Relaxed structures: amorphous Al0.9Ho0.1O1.29N0.14 on GaN

The learned potential PET-MAD made the insulator by melting and quenching. DFT then relaxed each cell, the stacks only partly.

A periodic stack with two interfaces, and hydrogen caps where the channel is cut (Al47Ga120H18Ho5N128O75), relaxed in r2SCAN:
393
Lattice="9.5674 5.5237 0 -9.5674 5.5237 0 0 0 45.4783" pbc="T T T"
Ga -1.533 2.756 0.047
Ga 0.051 5.49 0.035
Ga 3.19 5.525 0.026
Ga -6.344 5.514 0.121
Ga 0.014 11.02 0.11
N -4.75 4.532 0.595
N 4.807 4.574 0.58
N -3.133 7.306 0.621
N 6.429 7.307 0.64
N -6.347 7.372 0.643
N 0.093 7.352 0.602
N 3.236 7.37 0.639
N -1.572 10.038 0.618
N 0.055 1.825 0.652
N -1.539 4.588 0.691
N 1.623 4.563 0.661
N 1.627 10.101 0.68
Ga 0.013 1.849 2.592
Ga 3.187 1.855 2.586
Ga -4.773 4.59 2.576
Ga -1.588 4.605 2.608
Ga 1.594 4.592 2.591
Ga 4.785 4.599 2.566
Ga -3.18 7.356 2.57
Ga 0.013 7.367 2.569
Ga 3.193 7.372 2.587
Ga 6.383 7.357 2.588
Ga -1.598 10.109 2.583
Ga 1.598 10.118 2.614
N 0 0 3.237
N -4.784 2.762 3.237
N -1.595 2.762 3.237
N 1.595 2.762 3.237
N 4.784 2.762 3.237
N -6.378 5.524 3.237
N -3.189 5.524 3.237
N 0 5.524 3.237
N 3.189 5.524 3.237
N 6.378 5.524 3.237
N -1.595 8.286 3.237
N 1.595 8.286 3.237
Ga 0 0 5.194
Ga -4.784 2.762 5.194
Ga -1.595 2.762 5.194
Ga 1.595 2.762 5.194
Ga 4.784 2.762 5.194
Ga -6.378 5.524 5.194
Ga -3.189 5.524 5.194
Ga 0 5.524 5.194
Ga 3.189 5.524 5.194
Ga 6.378 5.524 5.194
Ga -1.595 8.286 5.194
Ga 1.595 8.286 5.194
N -3.189 1.841 5.835
N 0 1.841 5.835
N 3.189 1.841 5.835
N -7.973 4.603 5.835
N -4.784 4.603 5.835
N -1.595 4.603 5.835
N 1.595 4.603 5.835
N 4.784 4.603 5.835
N 7.973 4.603 5.835
N -3.189 7.365 5.835
N 0 7.365 5.835
N 3.189 7.365 5.835
Ga -3.189 1.841 7.792
Ga 0 1.841 7.792
Ga 3.189 1.841 7.792
Ga -7.973 4.603 7.792
Ga -4.784 4.603 7.792
Ga -1.595 4.603 7.792
Ga 1.595 4.603 7.792
Ga 4.784 4.603 7.792
Ga 7.973 4.603 7.792
Ga -3.189 7.365 7.792
Ga 0 7.365 7.792
Ga 3.189 7.365 7.792
N 0 0 8.432
N -4.784 2.762 8.432
N -1.595 2.762 8.432
N 1.595 2.762 8.432
N 4.784 2.762 8.432
N -6.378 5.524 8.432
N -3.189 5.524 8.432
N 0 5.524 8.432
N 3.189 5.524 8.432
N 6.378 5.524 8.432
N -1.595 8.286 8.432
N 1.595 8.286 8.432
Ga 0 0 10.389
Ga -4.784 2.762 10.389
Ga -1.595 2.762 10.389
Ga 1.595 2.762 10.389
Ga 4.784 2.762 10.389
Ga -6.378 5.524 10.389
Ga -3.189 5.524 10.389
Ga 0 5.524 10.389
Ga 3.189 5.524 10.389
Ga 6.378 5.524 10.389
Ga -1.595 8.286 10.389
Ga 1.595 8.286 10.389
N -3.189 1.841 11.029
N 0 1.841 11.029
N 3.189 1.841 11.029
N -7.973 4.603 11.029
N -4.784 4.603 11.029
N -1.595 4.603 11.029
N 1.595 4.603 11.029
N 4.784 4.603 11.029
N 7.973 4.603 11.029
N -3.189 7.365 11.029
N 0 7.365 11.029
N 3.189 7.365 11.029
H -3.189 1.841 12.049
H 0 1.841 12.049
H 3.189 1.841 12.049
H -7.973 4.603 12.049
H -1.595 4.603 12.049
H 4.784 4.603 12.049
H -3.189 7.365 12.049
H 0 7.365 12.049
H 3.189 7.365 12.049
H -3.189 1.841 16.009
H 0 1.841 16.009
H 3.189 1.841 16.009
H -7.973 4.603 16.009
H -1.595 4.603 16.009
H 4.784 4.603 16.009
H -3.189 7.365 16.009
H 0 7.365 16.009
H 3.189 7.365 16.009
N -3.189 1.841 17.029
N 0 1.841 17.029
N 3.189 1.841 17.029
N -7.973 4.603 17.029
N -4.784 4.603 17.029
N -1.595 4.603 17.029
N 1.595 4.603 17.029
N 4.784 4.603 17.029
N 7.973 4.603 17.029
N -3.189 7.365 17.029
N 0 7.365 17.029
N 3.189 7.365 17.029
Ga 0 0 17.669
Ga -4.784 2.762 17.669
Ga -1.595 2.762 17.669
Ga 1.595 2.762 17.669
Ga 4.784 2.762 17.669
Ga -6.378 5.524 17.669
Ga -3.189 5.524 17.669
Ga 0 5.524 17.669
Ga 3.189 5.524 17.669
Ga 6.378 5.524 17.669
Ga -1.595 8.286 17.669
Ga 1.595 8.286 17.669
N 0 0 19.626
N -4.784 2.762 19.626
N -1.595 2.762 19.626
N 1.595 2.762 19.626
N 4.784 2.762 19.626
N -6.378 5.524 19.626
N -3.189 5.524 19.626
N 0 5.524 19.626
N 3.189 5.524 19.626
N 6.378 5.524 19.626
N -1.595 8.286 19.626
N 1.595 8.286 19.626
Ga -3.189 1.841 20.266
Ga 0 1.841 20.266
Ga 3.189 1.841 20.266
Ga -7.973 4.603 20.266
Ga -4.784 4.603 20.266
Ga -1.595 4.603 20.266
Ga 1.595 4.603 20.266
Ga 4.784 4.603 20.266
Ga 7.973 4.603 20.266
Ga -3.189 7.365 20.266
Ga 0 7.365 20.266
Ga 3.189 7.365 20.266
N -3.189 1.841 22.223
N 0 1.841 22.223
N 3.189 1.841 22.223
N -7.973 4.603 22.223
N -4.784 4.603 22.223
N -1.595 4.603 22.223
N 1.595 4.603 22.223
N 4.784 4.603 22.223
N 7.973 4.603 22.223
N -3.189 7.365 22.223
N 0 7.365 22.223
N 3.189 7.365 22.223
Ga 0 0 22.863
Ga -4.784 2.762 22.863
Ga -1.595 2.762 22.863
Ga 1.595 2.762 22.863
Ga 4.784 2.762 22.863
Ga -6.378 5.524 22.863
Ga -3.189 5.524 22.863
Ga 0 5.524 22.863
Ga 3.189 5.524 22.863
Ga 6.378 5.524 22.863
Ga -1.595 8.286 22.863
Ga 1.595 8.286 22.863
N 0 0 24.82
N -4.784 2.762 24.82
N -1.595 2.762 24.82
N 1.595 2.762 24.82
N 4.784 2.762 24.82
N -6.378 5.524 24.82
N -3.189 5.524 24.82
N 0 5.524 24.82
N 3.189 5.524 24.82
N 6.378 5.524 24.82
N -1.595 8.286 24.82
N 1.595 8.286 24.82
Ga -0.016 1.839 25.439
Ga 4.782 4.611 25.442
Ga -3.2 7.361 25.425
Ga 3.167 1.837 25.491
Ga -7.966 4.599 25.492
Ga -4.802 4.608 25.46
Ga -1.584 4.605 25.516
Ga 1.586 4.625 25.471
Ga 7.973 4.623 25.492
Ga 0.015 7.366 25.477
Ga 3.183 7.373 25.465
Ga 6.377 7.361 25.463
N -0.086 1.851 27.357
N -7.958 4.617 27.447
N -4.864 4.634 27.399
N 4.749 4.62 27.368
N 1.546 4.708 27.412
N -3.26 7.365 27.351
N 0.009 7.427 27.417
N 3.171 7.406 27.407
N 6.341 7.353 27.396
N 3.066 1.885 27.494
N -1.606 4.623 27.543
N 7.968 4.658 27.49
Ga -1.63 8.301 27.911
Ga -4.803 2.784 27.989
Ga 4.709 2.8 27.957
Ga 1.426 2.877 27.976
Ga -3.264 5.513 27.993
Ga 3.188 5.569 28.012
Ga 0.056 0.04 28.075
Ga -1.665 2.734 28.086
Ga 6.311 5.508 28.132
Ga 1.61 8.331 28.143
Ga -6.424 5.564 28.203
Ga -0.014 5.649 28.248
O 0.49 3.296 29.598
O -1.92 7.99 29.681
O 0.607 0.48 29.813
O 4.82 2.797 29.812
O -4.451 2.921 29.813
O -3.625 5.614 29.84
O 3.148 5.632 29.847
O 5.916 5.551 29.925
O -1.868 2.12 29.989
O 1.857 8.256 29.989
O -6.265 5.505 30.081
N 0.15 6.093 30.161
Al -3.442 7.292 30.313
Al -0.212 1.867 30.475
Al 6.066 7.137 30.608
Al -4.779 4.459 30.747
Al 1.923 6.544 30.728
Al 0.403 4.459 30.953
Al -0.934 7.419 31.037
Ho 4.025 4.159 31.323
Al -7.476 6.383 31.294
Al 1.843 8.958 31.735
O 1.924 4.577 31.837
O 0.762 2.053 31.861
O -5.909 3.631 31.898
O -2.656 7.246 31.866
O -0.113 8.704 31.894
O -6.151 7.485 32.042
O -3.512 4.062 32.191
O -0.743 4.359 32.207
O 5.517 6.927 32.321
O 2.038 7.238 32.332
O -7.923 5.09 32.401
Al -4.72 2.971 32.962
O 5.64 4.131 32.964
Al -2.078 4.149 33.279
Al -3.229 8.048 33.359
Al -0.399 9.162 33.596
Ho 0.905 3.577 33.665
Al 5.331 5.724 33.743
Al -6.104 6.994 33.737
Al 1.961 6.885 34.13
O -1.664 8.055 34.09
O -1.174 2.815 34.156
O 9.182 5.329 34.167
Al -7.933 5.249 34.306
O -6.05 5.298 34.26
O 0.443 5.879 34.349
N 3.64 5.945 34.34
O -4.445 7.191 34.28
O 1.216 8.778 34.273
O 1.837 1.666 34.388
O -2.499 5.437 34.468
O -4.311 3.392 34.632
Al -1.219 1.197 34.876
Al -4.344 5.324 34.856
O 6.573 6.427 34.886
Al -1.05 6.531 35.127
Al -3.752 2.259 35.883
O 2.179 7.276 36.022
O -8.125 4.862 36.156
Al 3.285 5.899 36.2
O -0.532 7.944 36.19
Al 1.111 8.616 36.281
O -0.583 1.397 36.587
O -4.502 5.495 36.632
O -1.106 5.515 36.743
N 2.202 4.511 36.848
O -2.688 3.201 36.904
O 4.78 6.79 36.919
Al 0.791 0.513 37.263
Al 0.508 5.051 37.394
Al -2.832 5.601 37.442
O 2.248 1.456 37.525
O -2.779 7.47 37.579
Al -5.745 6.122 37.748
Al -1.197 8.248 37.81
Al -1.347 2.572 37.851
Al 2.071 3.156 38.077
O 0.684 8.735 38.09
O -2.127 9.714 38.339
O -5.072 7.599 38.41
N 0.168 3.514 38.601
Al 5.393 6.725 38.612
Al -3.723 8.862 38.569
O 0.92 6.034 38.842
O 7.252 6.85 38.794
O 4.797 5.037 38.88
O -9.226 5.609 38.969
O -6.181 5.068 39.184
N -3.172 5.135 39.157
Al 8.135 5.415 39.383
Al 0.749 7.649 39.444
O 4.63 7.971 39.543
O -1.042 7.529 39.576
O 2.806 3.294 39.789
Al -4.544 4.118 39.815
Al -7.852 4.773 39.945
Al 0.582 4.781 40.099
Al -2.048 6.139 40.132
Al -5.441 7.684 40.118
Al 3.675 4.843 40.345
O 5.515 3.209 40.407
O 1.72 8.573 40.568
O 8.005 5.09 41.102
O -0.849 5.232 41.136
N 1.994 5.333 41.206
O -8.177 5.58 41.48
O 4.62 5.774 41.534
O -4.39 4.291 41.6
O -5.603 6.767 41.56
O -2.768 6.793 41.617
O -2.658 2.053 41.676
Ho 2.967 7.321 42.076
Ho -2.73 9.028 42.167
Ho -0.603 1.306 42.27
Al -4.178 5.914 42.341
Al 5.836 6.479 42.513
Al -3.1 3.42 42.793
Al -1.432 6.056 42.834
Al 1.626 4.725 42.938
Al -7.942 4.824 43.044
Al 3.213 1.889 43.059
N 1.753 2.917 43.415
O 5.073 7.843 43.526
N -2.979 5.158 43.573
O 6.533 5.276 43.584
O 0.07 5.421 43.634
O -1.48 7.794 43.562
O -4.711 7.93 43.604
O 1.932 8.68 43.561
O -1.583 2.713 43.713
O -6.539 5.732 43.734
O 2.798 5.808 43.741
O 0.123 10.963 43.754
Ga 1.612 2.758 45.355
Ga -3.128 5.445 45.428
Ga -1.523 8.185 45.398
Ga 4.843 8.191 45.437
Ga 1.674 8.29 45.412
Ga 6.433 5.465 45.453
Ga -4.715 8.231 45.462

A periodic stack with two interfaces, and hydrogen caps where the channel is cut (Al47Ga120H18Ho5N128O75), relaxed in r2SCAN:
393
Lattice="9.5674 5.5237 0 -9.5674 5.5237 0 0 0 45.9307" pbc="T T T"
Ga 0.022 0.035 0.031
Ga -1.581 2.742 0.029
Ga 1.557 2.777 0.016
Ga 0.024 5.536 0.033
Ga -1.633 8.242 0.045
Ga -4.745 8.303 0.011
Ga 3.189 5.491 0.098
Ga 6.349 5.566 0.093
Ga 1.551 8.297 0.063
N -1.617 4.624 0.532
N -6.381 7.36 0.518
N 7.973 4.606 0.563
N 3.196 7.38 0.563
N 0 1.85 0.704
N -3.192 1.883 0.694
N -7.976 4.612 0.676
N -4.797 4.625 0.651
N 1.58 4.598 0.703
N 4.79 4.596 0.717
N -3.215 7.356 0.705
N -0.018 7.359 0.698
Ga 0 1.844 2.625
Ga -3.191 1.852 2.621
Ga -7.97 4.608 2.611
Ga -4.785 4.609 2.592
Ga -1.603 4.609 2.561
Ga 1.589 4.601 2.628
Ga 4.785 4.597 2.635
Ga -6.377 7.363 2.556
Ga -3.195 7.36 2.621
Ga -0.003 7.363 2.624
Ga 3.194 7.371 2.579
Ga -1.592 10.126 2.58
N 0 0 3.237
N -4.784 2.762 3.237
N -1.595 2.762 3.237
N 1.595 2.762 3.237
N 4.784 2.762 3.237
N -6.378 5.524 3.237
N -3.189 5.524 3.237
N 0 5.524 3.237
N 3.189 5.524 3.237
N 6.378 5.524 3.237
N -1.595 8.286 3.237
N 1.595 8.286 3.237
Ga 0 0 5.194
Ga -4.784 2.762 5.194
Ga -1.595 2.762 5.194
Ga 1.595 2.762 5.194
Ga 4.784 2.762 5.194
Ga -6.378 5.524 5.194
Ga -3.189 5.524 5.194
Ga 0 5.524 5.194
Ga 3.189 5.524 5.194
Ga 6.378 5.524 5.194
Ga -1.595 8.286 5.194
Ga 1.595 8.286 5.194
N -3.189 1.841 5.834
N 0 1.841 5.834
N 3.189 1.841 5.834
N -7.973 4.603 5.834
N -4.784 4.603 5.834
N -1.595 4.603 5.834
N 1.595 4.603 5.834
N 4.784 4.603 5.834
N 7.973 4.603 5.834
N -3.189 7.365 5.834
N 0 7.365 5.834
N 3.189 7.365 5.834
Ga -3.189 1.841 7.792
Ga 0 1.841 7.792
Ga 3.189 1.841 7.792
Ga -7.973 4.603 7.792
Ga -4.784 4.603 7.792
Ga -1.595 4.603 7.792
Ga 1.595 4.603 7.792
Ga 4.784 4.603 7.792
Ga 7.973 4.603 7.792
Ga -3.189 7.365 7.792
Ga 0 7.365 7.792
Ga 3.189 7.365 7.792
N 0 0 8.432
N -4.784 2.762 8.432
N -1.595 2.762 8.432
N 1.595 2.762 8.432
N 4.784 2.762 8.432
N -6.378 5.524 8.432
N -3.189 5.524 8.432
N 0 5.524 8.432
N 3.189 5.524 8.432
N 6.378 5.524 8.432
N -1.595 8.286 8.432
N 1.595 8.286 8.432
Ga 0 0 10.389
Ga -4.784 2.762 10.389
Ga -1.595 2.762 10.389
Ga 1.595 2.762 10.389
Ga 4.784 2.762 10.389
Ga -6.378 5.524 10.389
Ga -3.189 5.524 10.389
Ga 0 5.524 10.389
Ga 3.189 5.524 10.389
Ga 6.378 5.524 10.389
Ga -1.595 8.286 10.389
Ga 1.595 8.286 10.389
N -3.189 1.841 11.029
N 0 1.841 11.029
N 3.189 1.841 11.029
N -7.973 4.603 11.029
N -4.784 4.603 11.029
N -1.595 4.603 11.029
N 1.595 4.603 11.029
N 4.784 4.603 11.029
N 7.973 4.603 11.029
N -3.189 7.365 11.029
N 0 7.365 11.029
N 3.189 7.365 11.029
H -3.189 1.841 12.049
H 0 1.841 12.049
H 3.189 1.841 12.049
H -7.973 4.603 12.049
H -1.595 4.603 12.049
H 4.784 4.603 12.049
H -3.189 7.365 12.049
H 0 7.365 12.049
H 3.189 7.365 12.049
H -3.189 1.841 16.009
H 0 1.841 16.009
H 3.189 1.841 16.009
H -7.973 4.603 16.009
H -1.595 4.603 16.009
H 4.784 4.603 16.009
H -3.189 7.365 16.009
H 0 7.365 16.009
H 3.189 7.365 16.009
N -3.189 1.841 17.029
N 0 1.841 17.029
N 3.189 1.841 17.029
N -7.973 4.603 17.029
N -4.784 4.603 17.029
N -1.595 4.603 17.029
N 1.595 4.603 17.029
N 4.784 4.603 17.029
N 7.973 4.603 17.029
N -3.189 7.365 17.029
N 0 7.365 17.029
N 3.189 7.365 17.029
Ga 0 0 17.669
Ga -4.784 2.762 17.669
Ga -1.595 2.762 17.669
Ga 1.595 2.762 17.669
Ga 4.784 2.762 17.669
Ga -6.378 5.524 17.669
Ga -3.189 5.524 17.669
Ga 0 5.524 17.669
Ga 3.189 5.524 17.669
Ga 6.378 5.524 17.669
Ga -1.595 8.286 17.669
Ga 1.595 8.286 17.669
N 0 0 19.626
N -4.784 2.762 19.626
N -1.595 2.762 19.626
N 1.595 2.762 19.626
N 4.784 2.762 19.626
N -6.378 5.524 19.626
N -3.189 5.524 19.626
N 0 5.524 19.626
N 3.189 5.524 19.626
N 6.378 5.524 19.626
N -1.595 8.286 19.626
N 1.595 8.286 19.626
Ga -3.189 1.841 20.266
Ga 0 1.841 20.266
Ga 3.189 1.841 20.266
Ga -7.973 4.603 20.266
Ga -4.784 4.603 20.266
Ga -1.595 4.603 20.266
Ga 1.595 4.603 20.266
Ga 4.784 4.603 20.266
Ga 7.973 4.603 20.266
Ga -3.189 7.365 20.266
Ga 0 7.365 20.266
Ga 3.189 7.365 20.266
N -3.189 1.841 22.223
N 0 1.841 22.223
N 3.189 1.841 22.223
N -7.973 4.603 22.223
N -4.784 4.603 22.223
N -1.595 4.603 22.223
N 1.595 4.603 22.223
N 4.784 4.603 22.223
N 7.973 4.603 22.223
N -3.189 7.365 22.223
N 0 7.365 22.223
N 3.189 7.365 22.223
Ga 0 0 22.863
Ga -4.784 2.762 22.863
Ga -1.595 2.762 22.863
Ga 1.595 2.762 22.863
Ga 4.784 2.762 22.863
Ga -6.378 5.524 22.863
Ga -3.189 5.524 22.863
Ga 0 5.524 22.863
Ga 3.189 5.524 22.863
Ga 6.378 5.524 22.863
Ga -1.595 8.286 22.863
Ga 1.595 8.286 22.863
N 0 0 24.82
N -4.784 2.762 24.82
N -1.595 2.762 24.82
N 1.595 2.762 24.82
N 4.784 2.762 24.82
N -6.378 5.524 24.82
N -3.189 5.524 24.82
N 0 5.524 24.82
N 3.189 5.524 24.82
N 6.378 5.524 24.82
N -1.595 8.286 24.82
N 1.595 8.286 24.82
Ga -3.188 1.843 25.448
Ga -4.779 4.604 25.445
Ga 0.004 1.838 25.456
Ga 3.192 1.853 25.454
Ga -1.59 4.604 25.458
Ga 1.597 4.608 25.492
Ga 4.775 4.607 25.479
Ga -3.186 7.367 25.48
Ga 0.011 7.367 25.477
Ga 3.171 7.366 25.477
Ga -1.586 10.122 25.486
Ga 1.592 10.112 25.486
N -3.177 1.838 27.385
N 0.013 1.833 27.393
N 3.202 1.879 27.401
N -4.773 4.616 27.369
N -1.581 4.583 27.39
N 1.606 4.595 27.442
N 4.78 4.611 27.423
N -3.173 7.362 27.438
N 0.029 7.357 27.4
N 3.145 7.374 27.394
N -1.56 10.106 27.448
N 1.606 10.113 27.44
Ga -6.372 5.548 27.935
Ga -1.571 2.754 27.987
Ga 1.586 2.766 28.03
Ga -3.15 5.509 28.042
Ga 6.391 5.508 27.994
Ga 4.752 8.272 27.974
Ga 4.813 2.784 28.066
Ga -9.537 5.537 28.104
Ga 0.005 5.509 28.076
Ga 3.184 5.543 28.146
Ga -1.547 8.239 28.065
Ga 1.577 8.273 28.188
O 6.448 5.622 29.841
O -6.092 5.758 29.797
O 0.276 0.177 29.916
O -1.555 2.492 29.88
O 1.632 2.495 29.903
O 4.73 2.794 29.944
O -3.276 5.253 29.855
O -0.216 5.6 29.854
O 3.152 5.799 29.917
O -1.44 8.117 29.921
N 4.77 8.291 29.869
N 1.463 8.244 30.175
Al 3.268 1.926 30.448
Al -4.838 4.61 30.351
Al 6.354 7.287 30.379
Al -0.077 7.135 30.634
Al 3.211 7.369 30.634
Al 0.057 2.132 30.849
Al 0.829 9.889 30.978
Ho -2.925 9.278 31.099
Ho -2.27 4.323 31.626
O -0.17 3.63 31.912
O -2.949 2.193 32.045
O -0.61 9.653 32.025
O -4.642 4.584 32.062
O -7.393 4.786 32.133
O 3.034 1.975 32.175
O 0.211 1.128 32.339
O -0.252 6.507 32.362
N 3.634 7.51 32.449
O 5.93 5.151 32.616
Al -6.02 3.82 32.819
Al 0.478 4.882 32.932
Al -7.718 6.338 33.04
O 2.279 4.809 33.069
Al 5.467 6.908 33.145
O -2.665 8.148 33.053
Al 8.991 5.329 33.295
Al 3.031 3.229 33.474
O -2.239 5.176 33.561
Al -1.621 6.829 33.609
Al 2.916 6.384 33.727
Al 6.276 4.011 34.022
O 4.495 3.502 34.335
O 2.028 2.092 34.361
O -8.689 5.348 34.395
O -6.166 4.121 34.544
O 7.664 5.302 34.462
O 4.488 6.113 34.499
O -3.658 2.59 34.641
O 0.097 4.769 34.648
O 1.764 7.027 34.85
O -0.989 7.167 35.234
Ho -1.722 3.699 35.291
Al -4.757 3.751 35.467
Al 1.182 1.225 35.602
Al 0.522 6.114 35.799
O -3.119 8.96 35.796
O -0.456 1.761 35.884
Ho 1.601 9.104 35.921
Al 5.132 6.646 36.028
Al 4.707 3.566 36.104
O -3.775 4.94 36.181
Al 8.139 5.769 36.166
Al -1.639 8.249 36.548
O 4.187 8.044 36.655
O -7.533 5.884 36.799
O 4.533 5.165 36.894
O 6.741 6.748 36.85
N -0.583 9.778 36.852
O 3.703 2.547 36.975
O 1.062 4.866 37.124
O 0.682 7.366 37.212
O -1.581 4.433 37.341
Al -2.967 5.566 37.572
O -2.228 7.138 37.8
Al -0.136 3.969 38.314
Al 1.332 6.161 38.325
N 2.206 9.212 38.302
Al 3.631 8.149 38.368
Al 2.964 2.593 38.481
Al -7.258 5.46 38.464
Al 0.284 9.44 38.46
Al -2.883 1.666 38.631
Al 4.413 5.273 38.661
O 1.235 2.754 38.824
O 3.052 6.496 38.782
O -4.296 2.924 39.11
N -1.322 2.454 39.243
O -8.905 5.573 39.241
O -3.661 5.594 39.267
N 6.006 5.674 39.33
O -6.183 6.566 39.33
O 0.098 5.443 39.399
O 3.673 3.876 39.451
O -0.653 8.621 39.646
Al 0.225 1.629 39.749
Ho -1.627 6.631 40.038
Al -3.782 4.16 40.3
Al -5.013 6.58 40.765
Al -1.677 2.754 41.03
Al 6.343 5.521 41.076
Al 3.409 3.798 41.187
O -2.232 4.399 41.15
Al -0.547 9.225 41.277
O -4.979 4.836 41.522
O -3.397 7.122 41.518
O -0.067 2.044 41.6
N -3.049 1.763 41.685
O 3.598 2.166 41.731
O 7.593 4.522 41.813
O 1.984 4.559 41.781
O 4.796 4.785 41.835
O 0.966 9.903 41.81
O -0.531 7.493 41.872
Al -3.215 7.408 43.209
Al 0.017 1.832 43.322
Al -4.834 4.656 43.258
Al -3.176 1.883 43.407
Al 1.644 4.58 43.404
Al 1.484 10.067 43.377
Al 4.819 4.661 43.526
Al -0.084 7.312 43.472
O 1.122 3.015 44.135
O -4.343 3.106 44.085
O -6.443 4.941 44.05
O 0.459 5.74 44.13
O -3.745 5.845 44.067
O 0.472 0.303 44.158
O -1.555 2.266 44.153
O 5.332 3.079 44.154
O 3.203 4.968 44.25
O -1.683 7.64 44.22
O 1.084 8.491 44.198
O 5.868 5.893 44.259
Ga -4.755 2.806 45.918
Ga -6.393 5.481 45.885
Ga -3.243 5.571 45.876
